Relaxed crystal structures

Cu2CdSnTe3Se (Cm), relaxed in r2SCAN+rVV10:
{"group": "Cm", "cell": {"a": 8.646, "b": 8.662, "c": 7.406, "beta": 125.37}, "sites": [["Cu", "4b", 0, 0.2373, 0], ["Cd", "2a", 0.4828, 0, 0.4775], ["Sn", "2a", 0.0058, 0, 0.4831], ["Te", "2a", 0.6102, 0, 0.2021], ["Te", "4b", 0.1379, 0.249, 0.7732], ["Se", "2a", 0.1046, 0, 0.2103]]}

Cu2CdSnSe3S (Cm), relaxed in r2SCAN+rVV10:
{"group": "Cm", "cell": {"a": 8.132, "b": 8.145, "c": 6.929, "beta": 125.64}, "sites": [["Cu", "4b", 0, 0.2358, 0], ["Cd", "2a", 0.4857, 0, 0.4787], ["Sn", "2a", -0.002, 0, 0.4847], ["Se", "2a", 0.6097, 0, 0.2005], ["Se", "4b", 0.1358, 0.2456, 0.7692], ["S", "2a", 0.0998, 0, 0.2125]]}

PbCu2CdTe3S (Cm), relaxed in r2SCAN+rVV10:
{"group": "Cm", "cell": {"a": 8.635, "b": 8.612, "c": 7.424, "beta": 125.38}, "sites": [["Cu", "4b", 0, 0.2248, 0], ["Cd", "2a", 0.4683, 0, 0.4585], ["Pb", "2a", 0.0091, 0, 0.4728], ["Te", "2a", 0.5964, 0, 0.1841], ["Te", "4b", 0.1363, 0.2593, 0.7734], ["S", "2a", 0.1066, 0, 0.1943]]}
